Relaxed structures from a DFT study of Co on Ir's site at the 1/2⟨110⟩ 60° dislocation in Ir (Fm-3m)

They can include metastable forms and reference structures, such as a clean host or a free molecule. Learned potentials proposed many of the starting structures, and made any amorphous part.

The defect in the dipole's cell (CoIr629, net moment 0.8 μB), relaxed in PBEsol with the first 423 atoms held:
630
Lattice="41.2196 0 -0.6772 1.2199 26.5685 0.7014 0 0 8.1259" pbc="T T T"
Ir 29.19 1.041 -0.292
Ir 24.336 1.26 -0.314
Ir 35.643 3.057 -0.193
Ir 30.854 3.17 -0.224
Ir 26.027 3.374 -0.24
Ir 32.51 5.323 -0.163
Ir 27.737 5.492 -0.171
Ir 22.82 5.698 -0.175
Ir 40.429 3.069 -0.131
Ir 37.247 5.254 -0.142
Ir 34.148 7.5 -0.118
Ir 38.822 7.468 -0.115
Ir 29.502 7.641 -0.119
Ir 24.94 7.872 -0.109
Ir 20.484 8.04 -0.073
Ir 26.536 10.019 -0.053
Ir 16.011 7.983 0.024
Ir 21.998 10.23 -0.01
Ir 28.119 12.183 -0.007
Ir 23.564 12.403 0.025
Ir 17.475 10.246 0.074
Ir 19.005 12.484 0.07
Ir 25.146 14.57 0.064
Ir 15.953 14.682 0.139
Ir 20.551 14.695 0.09
Ir 22.118 16.889 0.12
Ir 12.946 10.178 0.213
Ir 14.444 12.432 0.158
Ir 11.351 14.57 0.23
Ir 23.715 19.074 0.159
Ir 25.382 21.24 0.206
Ir 11.497 7.925 0.259
Ir 9.859 12.287 0.304
Ir 27.056 23.379 0.269
Ir 28.732 25.497 0.338
Ir 23.893 25.694 0.313
Ir 8.376 9.992 0.387
Ir 5.27 12.09 0.448
Ir 6.76 14.384 0.36
Ir 2.274 7.549 0.544
Ir 6.922 7.704 0.468
Ir 3.773 9.811 0.503
Ir 2.463 0.949 0.604
Ir 3.997 3.19 0.607
Ir 0.762 5.301 0.563
Ir 5.506 5.436 0.586
Ir 7.292 1.122 0.678
Ir 8.803 3.365 0.669
Ir 10.305 5.602 0.677
Ir 12.145 1.304 0.775
Ir 17.028 1.386 0.948
Ir 13.699 3.519 0.879
Ir 21.9 1.357 1.022
Ir 18.641 3.585 1.041
Ir 26.766 1.15 1.052
Ir 33.252 3.097 1.143
Ir 28.447 3.265 1.122
Ir 23.597 3.489 1.104
Ir 15.245 5.711 1.092
Ir 38.034 3.048 1.187
Ir 34.88 5.274 1.2
Ir 39.614 5.263 1.228
Ir 30.131 5.398 1.186
Ir 25.317 5.599 1.183
Ir 20.22 5.746 1.175
Ir 36.484 7.469 1.239
Ir 41.159 7.496 1.235
Ir 31.819 7.558 1.235
Ir 27.206 7.746 1.238
Ir 18.258 8.008 1.315
Ir 22.705 7.995 1.259
Ir 28.818 9.905 1.289
Ir 24.265 10.141 1.319
Ir 19.733 10.259 1.379
Ir 25.842 12.299 1.363
Ir 21.284 12.469 1.398
Ir 22.851 14.649 1.43
Ir 6.988 25.452 1.382
Ir 13.752 7.978 1.495
Ir 15.216 10.219 1.49
Ir 16.726 12.467 1.462
Ir 13.652 14.636 1.533
Ir 18.251 14.704 1.465
Ir 24.428 16.827 1.468
Ir 15.171 16.891 1.512
Ir 19.802 16.921 1.481
Ir 12.038 19.034 1.535
Ir 26.037 19 1.513
Ir 16.707 19.131 1.51
Ir 21.382 19.122 1.511
Ir 8.789 21.141 1.481
Ir 13.537 21.285 1.504
Ir 18.272 21.353 1.531
Ir 10.291 23.387 1.456
Ir 15.081 23.522 1.514
Ir 11.82 25.629 1.454
Ir 12.154 12.372 1.579
Ir 9.054 14.484 1.645
Ir 10.546 16.768 1.584
Ir 7.398 18.868 1.626
Ir 23.007 21.306 1.554
Ir 24.653 23.467 1.613
Ir 19.867 23.557 1.579
Ir 16.652 25.742 1.564
Ir 21.483 25.749 1.647
Ir 9.222 7.81 1.74
Ir 10.664 10.097 1.656
Ir 7.565 12.187 1.735
Ir 26.309 25.604 1.682
Ir 6.079 9.893 1.807
Ir 1.602 3.119 1.934
Ir 3.131 5.362 1.928
Ir 4.603 7.618 1.871
Ir 4.875 1.031 1.997
Ir 6.399 3.274 1.99
Ir 7.892 5.521 1.958
Ir 9.719 1.218 2.072
Ir 11.224 3.461 2.081
Ir 14.583 1.353 2.225
Ir 19.468 1.397 2.347
Ir 16.165 3.555 2.34
Ir 12.782 5.647 2.277
Ir 29.19 1.041 2.416
Ir 24.336 1.26 2.395
Ir 21.138 3.581 2.435
Ir 35.643 3.057 2.515
Ir 30.854 3.17 2.485
Ir 26.027 3.374 2.469
Ir 32.51 5.323 2.546
Ir 27.737 5.492 2.538
Ir 17.706 5.741 2.507
Ir 22.82 5.698 2.534
Ir 40.429 3.069 2.577
Ir 37.247 5.254 2.567
Ir 34.148 7.5 2.59
Ir 38.822 7.468 2.594
Ir 29.502 7.641 2.589
Ir 24.94 7.872 2.6
Ir 20.484 8.04 2.636
Ir 16.011 7.983 2.732
Ir 26.536 10.019 2.656
Ir 21.998 10.23 2.698
Ir 28.119 12.183 2.702
Ir 23.564 12.403 2.733
Ir 4.559 25.355 2.693
Ir 17.475 10.246 2.783
Ir 19.005 12.484 2.778
Ir 25.146 14.57 2.772
Ir 15.953 14.682 2.848
Ir 20.551 14.695 2.799
Ir 17.486 16.921 2.847
Ir 22.118 16.889 2.828
Ir 11.166 21.22 2.848
Ir 7.888 23.301 2.78
Ir 12.688 23.464 2.837
Ir 9.407 25.544 2.772
Ir 12.946 10.178 2.922
Ir 14.444 12.432 2.867
Ir 11.351 14.57 2.938
Ir 12.857 16.839 2.896
Ir 9.711 18.96 2.923
Ir 14.371 19.093 2.871
Ir 19.045 19.142 2.863
Ir 23.715 19.074 2.867
Ir 25.382 21.24 2.915
Ir 15.905 21.333 2.87
Ir 20.639 21.343 2.898
Ir 17.475 23.554 2.904
Ir 14.233 25.7 2.857
Ir 11.497 7.925 2.968
Ir 9.859 12.287 3.013
Ir 8.244 16.68 2.993
Ir 27.056 23.379 2.977
Ir 22.258 23.529 2.953
Ir 28.732 25.497 3.046
Ir 23.893 25.694 3.022
Ir 19.07 25.762 2.969
Ir 8.376 9.992 3.096
Ir 6.76 14.384 3.069
Ir 6.922 7.704 3.177
Ir 3.773 9.811 3.212
Ir 5.27 12.09 3.156
Ir 2.463 0.949 3.312
Ir 3.997 3.19 3.316
Ir 0.762 5.301 3.272
Ir 5.506 5.436 3.295
Ir 2.274 7.549 3.253
Ir 7.292 1.122 3.386
Ir 8.803 3.365 3.377
Ir 10.305 5.602 3.386
Ir 12.145 1.304 3.484
Ir 13.699 3.519 3.587
Ir 17.028 1.386 3.657
Ir 21.9 1.357 3.731
Ir 18.641 3.585 3.749
Ir 26.766 1.15 3.761
Ir 28.447 3.265 3.831
Ir 23.597 3.489 3.813
Ir 15.245 5.711 3.801
Ir 38.034 3.048 3.895
Ir 33.252 3.097 3.852
Ir 34.88 5.274 3.908
Ir 39.614 5.263 3.937
Ir 30.131 5.398 3.894
Ir 25.317 5.599 3.892
Ir 20.22 5.746 3.883
Ir 36.484 7.469 3.947
Ir 41.159 7.496 3.944
Ir 31.819 7.558 3.943
Ir 27.206 7.746 3.947
Ir 18.258 8.008 4.023
Ir 22.705 7.995 3.968
Ir 28.818 9.905 3.998
Ir 24.265 10.141 4.028
Ir 19.733 10.259 4.088
Ir 25.842 12.299 4.071
Ir 21.284 12.469 4.106
Ir 22.851 14.649 4.139
Ir 6.988 25.452 4.091
Ir 13.752 7.978 4.203
Ir 15.216 10.219 4.199
Ir 16.726 12.467 4.17
Ir 13.652 14.636 4.241
Ir 18.251 14.704 4.174
Ir 24.428 16.827 4.177
Ir 15.171 16.891 4.221
Ir 19.802 16.921 4.19
Ir 12.038 19.034 4.244
Ir 26.037 19 4.222
Ir 16.707 19.132 4.218
Ir 21.382 19.122 4.219
Ir 8.789 21.141 4.19
Ir 13.537 21.285 4.213
Ir 18.272 21.353 4.239
Ir 10.291 23.387 4.164
Ir 15.081 23.522 4.222
Ir 11.82 25.629 4.163
Ir 12.154 12.372 4.288
Ir 10.546 16.768 4.292
Ir 7.398 18.868 4.335
Ir 23.007 21.306 4.263
Ir 24.653 23.467 4.322
Ir 19.867 23.557 4.287
Ir 16.652 25.742 4.273
Ir 9.222 7.81 4.449
Ir 10.664 10.097 4.365
Ir 7.565 12.187 4.444
Ir 9.054 14.484 4.353
Ir 26.309 25.604 4.39
Ir 21.483 25.749 4.355
Ir 6.079 9.893 4.516
Ir 1.602 3.119 4.642
Ir 3.131 5.362 4.637
Ir 4.603 7.618 4.579
Ir 4.875 1.031 4.705
Ir 6.399 3.274 4.699
Ir 7.892 5.521 4.667
Ir 9.719 1.218 4.78
Ir 11.224 3.461 4.79
Ir 14.583 1.353 4.933
Ir 16.165 3.555 5.048
Ir 12.782 5.647 4.985
Ir 29.19 1.041 5.125
Ir 24.336 1.26 5.103
Ir 19.468 1.397 5.056
Ir 21.138 3.581 5.144
Ir 35.643 3.057 5.224
Ir 30.854 3.17 5.194
Ir 26.027 3.374 5.178
Ir 27.737 5.492 5.246
Ir 17.706 5.741 5.216
Ir 22.82 5.698 5.243
Ir 40.429 3.069 5.286
Ir 32.51 5.323 5.254
Ir 37.247 5.254 5.275
Ir 34.148 7.5 5.299
Ir 38.822 7.468 5.302
Ir 29.502 7.641 5.298
Ir 24.94 7.872 5.308
Ir 20.484 8.04 5.344
Ir 16.011 7.983 5.441
Ir 26.536 10.019 5.365
Ir 21.998 10.23 5.407
Ir 28.119 12.183 5.411
Ir 23.564 12.403 5.442
Ir 4.559 25.355 5.402
Ir 17.475 10.246 5.492
Ir 19.005 12.484 5.487
Ir 25.146 14.57 5.481
Ir 20.551 14.695 5.508
Ir 22.118 16.889 5.537
Ir 7.888 23.301 5.489
Ir 12.688 23.464 5.546
Ir 9.407 25.544 5.481
Ir 12.946 10.178 5.63
Ir 14.444 12.432 5.576
Ir 11.351 14.57 5.647
Ir 15.953 14.682 5.556
Ir 12.857 16.839 5.605
Ir 17.486 16.921 5.556
Ir 9.711 18.96 5.631
Ir 14.371 19.093 5.58
Ir 19.045 19.142 5.572
Ir 23.715 19.074 5.576
Ir 11.166 21.22 5.557
Ir 25.382 21.24 5.623
Ir 15.905 21.333 5.579
Ir 20.639 21.343 5.607
Ir 17.475 23.554 5.613
Ir 14.233 25.7 5.565
Ir 11.497 7.925 5.676
Ir 9.859 12.287 5.722
Ir 8.244 16.68 5.702
Ir 27.056 23.379 5.686
Ir 22.258 23.529 5.662
Ir 23.893 25.694 5.73
Ir 19.07 25.762 5.678
Ir 8.376 9.992 5.804
Ir 6.76 14.384 5.778
Ir 28.732 25.497 5.755
Ir 6.922 7.704 5.885
Ir 3.773 9.811 5.921
Ir 5.27 12.09 5.865
Ir 2.463 0.949 6.021
Ir 3.997 3.19 6.024
Ir 0.762 5.301 5.981
Ir 5.506 5.436 6.003
Ir 2.274 7.549 5.961
Ir 7.292 1.122 6.095
Ir 8.803 3.365 6.086
Ir 10.305 5.602 6.094
Ir 12.145 1.304 6.192
Ir 13.699 3.519 6.296
Ir 17.028 1.386 6.366
Ir 21.9 1.357 6.439
Ir 26.766 1.15 6.47
Ir 28.447 3.265 6.539
Ir 23.597 3.489 6.521
Ir 18.641 3.585 6.458
Ir 15.245 5.711 6.509
Ir 38.034 3.048 6.604
Ir 33.252 3.097 6.561
Ir 34.88 5.274 6.617
Ir 39.614 5.263 6.645
Ir 30.131 5.398 6.603
Ir 25.317 5.599 6.6
Ir 20.22 5.746 6.592
Ir 36.484 7.469 6.656
Ir 41.159 7.496 6.652
Ir 31.819 7.558 6.652
Ir 27.206 7.746 6.655
Ir 18.258 8.008 6.732
Ir 22.705 7.995 6.677
Ir 28.818 9.905 6.707
Ir 24.265 10.141 6.737
Ir 19.733 10.259 6.796
Ir 25.842 12.299 6.78
Ir 21.284 12.469 6.815
Ir 22.851 14.649 6.848
Ir 6.988 25.452 6.799
Ir 13.752 7.978 6.912
Ir 15.216 10.219 6.908
Ir 16.726 12.467 6.879
Ir 18.251 14.704 6.882
Ir 24.428 16.827 6.886
Ir 15.171 16.891 6.929
Ir 19.802 16.921 6.899
Ir 26.037 19 6.931
Ir 16.707 19.132 6.927
Ir 21.382 19.122 6.928
Ir 8.789 21.141 6.899
Ir 13.537 21.285 6.922
Ir 18.272 21.353 6.948
Ir 10.291 23.387 6.873
Ir 15.081 23.522 6.931
Ir 11.82 25.629 6.871
Ir 12.154 12.372 6.997
Ir 13.652 14.636 6.95
Ir 10.546 16.768 7.001
Ir 7.398 18.868 7.043
Ir 12.038 19.034 6.952
Ir 23.007 21.306 6.971
Ir 24.653 23.467 7.03
Ir 19.867 23.557 6.996
Ir 16.652 25.742 6.982
Ir 10.664 10.097 7.074
Ir 9.054 14.484 7.062
Ir 26.309 25.604 7.099
Ir 21.483 25.749 7.064
Ir 9.222 7.81 7.158
Ir 6.079 9.893 7.224
Ir 7.565 12.187 7.153
Ir 3.131 5.362 7.346
Ir 4.603 7.618 7.288
Ir 4.875 1.031 7.414
Ir 1.602 3.119 7.351
Ir 6.399 3.274 7.407
Ir 7.892 5.521 7.376
Ir 9.719 1.218 7.489
Ir 11.224 3.461 7.498
Ir 14.583 1.353 7.642
Ir 12.782 5.647 7.694
Ir 19.468 1.397 7.765
Ir 16.165 3.555 7.757
Ir 21.138 3.581 7.852
Ir 17.706 5.741 7.925
Ir 4.559 25.355 8.11
Ir 7.888 23.301 8.198
Ir 9.407 25.544 8.19
Ir 12.857 16.839 8.313
Ir 17.486 16.921 8.265
Ir 9.711 18.96 8.34
Ir 14.371 19.093 8.289
Ir 19.045 19.142 8.28
Ir 11.166 21.22 8.266
Ir 15.905 21.333 8.287
Ir 20.639 21.343 8.316
Ir 12.688 23.464 8.254
Ir 17.475 23.554 8.321
Ir 14.233 25.7 8.274
Ir 8.244 16.68 8.411
Ir 22.258 23.529 8.371
Ir 19.07 25.762 8.387
Ir 34.021 0.872 -0.261
Ir 38.845 0.851 -0.192
Ir 35.734 9.693 -0.085
Ir 40.367 9.7 -0.111
Ir 31.114 9.811 -0.073
Ir 37.292 11.901 -0.064
Ir 38.824 14.131 -0.054
Ir 40.332 16.383 -0.077
Ir 41.792 18.628 -0.057
Ir 32.695 11.989 -0.032
Ir 34.271 14.159 0.002
Ir 29.714 14.356 0.037
Ir 35.84 16.349 0.028
Ir 31.3 16.519 0.082
Ir 26.731 16.742 0.108
Co 37.326 18.524 0.081
Ir 32.892 18.662 0.138
Ir 28.348 18.904 0.157
Ir 35.212 20.869 0.218
Ir 30.174 21.05 0.211
Ir 40.222 20.873 0.267
Ir 36.826 22.999 0.339
Ir 31.896 23.163 0.283
Ir 3.662 16.478 0.444
Ir 38.454 25.207 0.425
Ir 33.593 25.283 0.364
Ir 2.171 14.212 0.515
Ir 41.772 23.066 0.461
Ir 0.671 11.952 0.552
Ir 36.43 0.844 1.12
Ir 31.608 0.944 1.074
Ir 33.42 9.739 1.276
Ir 38.051 9.681 1.259
Ir 34.991 11.923 1.308
Ir 39.591 11.911 1.264
Ir 30.402 12.076 1.334
Ir 36.548 14.12 1.333
Ir 41.103 14.161 1.252
Ir 38.075 16.367 1.326
Ir 2.13 25.274 1.275
Ir 31.991 14.246 1.375
Ir 27.434 14.469 1.406
Ir 33.571 16.411 1.412
Ir 35.148 18.567 1.444
Ir 39.503 18.615 1.368
Ir 3.979 20.982 1.36
Ir 5.482 23.21 1.392
Ir 29.021 16.636 1.452
Ir 30.635 18.79 1.504
Ir 37.752 20.827 1.572
Ir 32.624 20.943 1.565
Ir 27.768 21.152 1.564
Ir 29.47 23.275 1.63
Ir 5.949 16.579 1.71
Ir 39.302 23.03 1.734
Ir 34.337 23.052 1.655
Ir 36.025 25.214 1.746
Ir 31.158 25.388 1.703
Ir 4.466 14.288 1.793
Ir 2.831 18.653 1.848
Ir 40.9 25.233 1.841
Ir 0.046 0.882 1.905
Ir 1.461 9.748 1.895
Ir 2.971 12.012 1.86
Ir 1.381 16.411 1.884
Ir 34.021 0.871 2.449
Ir 1.473 20.935 2.418
Ir 38.845 0.851 2.517
Ir 35.734 9.693 2.623
Ir 40.367 9.702 2.598
Ir 31.114 9.811 2.636
Ir 37.292 11.898 2.644
Ir 40.333 16.384 2.631
Ir 41.787 18.627 2.64
Ir 32.693 11.985 2.677
Ir 38.825 14.133 2.65
Ir 34.269 14.158 2.711
Ir 29.714 14.355 2.745
Ir 35.831 16.351 2.734
Ir 3.046 23.111 2.674
Ir 31.299 16.517 2.789
Ir 26.732 16.742 2.817
Ir 37.315 18.567 2.809
Ir 32.895 18.655 2.834
Ir 6.395 21.055 2.812
Ir 28.352 18.904 2.866
Ir 35.188 20.866 2.925
Ir 30.171 21.05 2.92
Ir 40.225 20.878 2.974
Ir 36.823 22.999 3.047
Ir 31.895 23.162 2.993
Ir 5.1 18.757 3.076
Ir 38.456 25.207 3.134
Ir 33.592 25.283 3.073
Ir 2.171 14.213 3.223
Ir 3.661 16.479 3.152
Ir 41.772 23.069 3.169
Ir 0.67 11.954 3.261
Ir 36.43 0.843 3.829
Ir 31.609 0.943 3.783
Ir 33.42 9.738 3.984
Ir 38.051 9.681 3.968
Ir 34.992 11.925 4.017
Ir 39.589 11.919 3.973
Ir 30.401 12.075 4.043
Ir 36.549 14.118 4.042
Ir 41.103 14.164 3.961
Ir 38.088 16.346 4.046
Ir 2.129 25.274 3.984
Ir 31.99 14.244 4.084
Ir 27.434 14.469 4.114
Ir 33.565 16.407 4.123
Ir 39.55 18.616 4.1
Ir 3.971 20.981 4.067
Ir 5.479 23.209 4.101
Ir 29.023 16.637 4.16
Ir 35.1 18.568 4.185
Ir 30.649 18.792 4.214
Ir 37.764 20.847 4.302
Ir 32.629 20.941 4.273
Ir 27.769 21.151 4.273
Ir 29.469 23.275 4.339
Ir 5.948 16.579 4.418
Ir 39.31 23.033 4.445
Ir 34.335 23.052 4.363
Ir 31.157 25.388 4.411
Ir 4.465 14.288 4.502
Ir 36.026 25.209 4.455
Ir 0.047 0.884 4.614
Ir 1.461 9.748 4.604
Ir 2.971 12.012 4.568
Ir 1.381 16.413 4.592
Ir 2.822 18.654 4.559
Ir 40.904 25.237 4.551
Ir 1.468 20.935 5.127
Ir 34.021 0.871 5.157
Ir 38.846 0.851 5.225
Ir 35.734 9.693 5.332
Ir 40.366 9.702 5.306
Ir 31.114 9.811 5.345
Ir 40.338 16.381 5.343
Ir 37.292 11.898 5.353
Ir 32.693 11.985 5.384
Ir 38.826 14.129 5.363
Ir 34.268 14.157 5.42
Ir 35.83 16.351 5.449
Ir 41.792 18.63 5.37
Ir 3.044 23.11 5.384
Ir 29.714 14.356 5.454
Ir 31.299 16.519 5.501
Ir 26.731 16.742 5.525
Ir 37.32 18.556 5.495
Ir 6.395 21.055 5.52
Ir 32.896 18.66 5.57
Ir 28.351 18.904 5.573
Ir 35.187 20.867 5.632
Ir 30.174 21.05 5.627
Ir 40.215 20.872 5.683
Ir 31.896 23.162 5.701
Ir 5.099 18.758 5.783
Ir 36.828 22.996 5.758
Ir 38.456 25.206 5.843
Ir 33.593 25.283 5.781
Ir 2.17 14.213 5.932
Ir 3.66 16.479 5.86
Ir 41.764 23.066 5.877
Ir 0.67 11.953 5.969
Ir 36.43 0.844 6.537
Ir 31.608 0.943 6.492
Ir 33.42 9.738 6.693
Ir 38.051 9.682 6.677
Ir 34.992 11.923 6.725
Ir 39.591 11.911 6.683
Ir 41.103 14.16 6.671
Ir 2.127 25.272 6.693
Ir 30.403 12.077 6.752
Ir 36.549 14.12 6.751
Ir 31.992 14.247 6.792
Ir 27.434 14.469 6.823
Ir 33.571 16.413 6.834
Ir 38.082 16.359 6.761
Ir 39.507 18.63 6.847
Ir 3.976 20.982 6.777
Ir 5.481 23.21 6.81
Ir 29.021 16.636 6.869
Ir 35.154 18.573 6.921
Ir 30.634 18.79 6.923
Ir 37.716 20.796 7.033
Ir 32.625 20.944 6.983
Ir 27.769 21.152 6.981
Ir 29.469 23.274 7.047
Ir 5.948 16.579 7.126
Ir 34.337 23.054 7.073
Ir 31.158 25.388 7.119
Ir 4.465 14.288 7.21
Ir 39.289 23.021 7.151
Ir 36.025 25.213 7.163
Ir 0.044 0.881 7.322
Ir 1.461 9.748 7.312
Ir 2.971 12.012 7.276
Ir 1.382 16.411 7.302
Ir 2.832 18.653 7.268
Ir 40.895 25.23 7.26
Ir 1.466 20.934 7.833
Ir 3.044 23.11 8.092
Ir 6.396 21.055 8.229
Ir 5.102 18.757 8.493
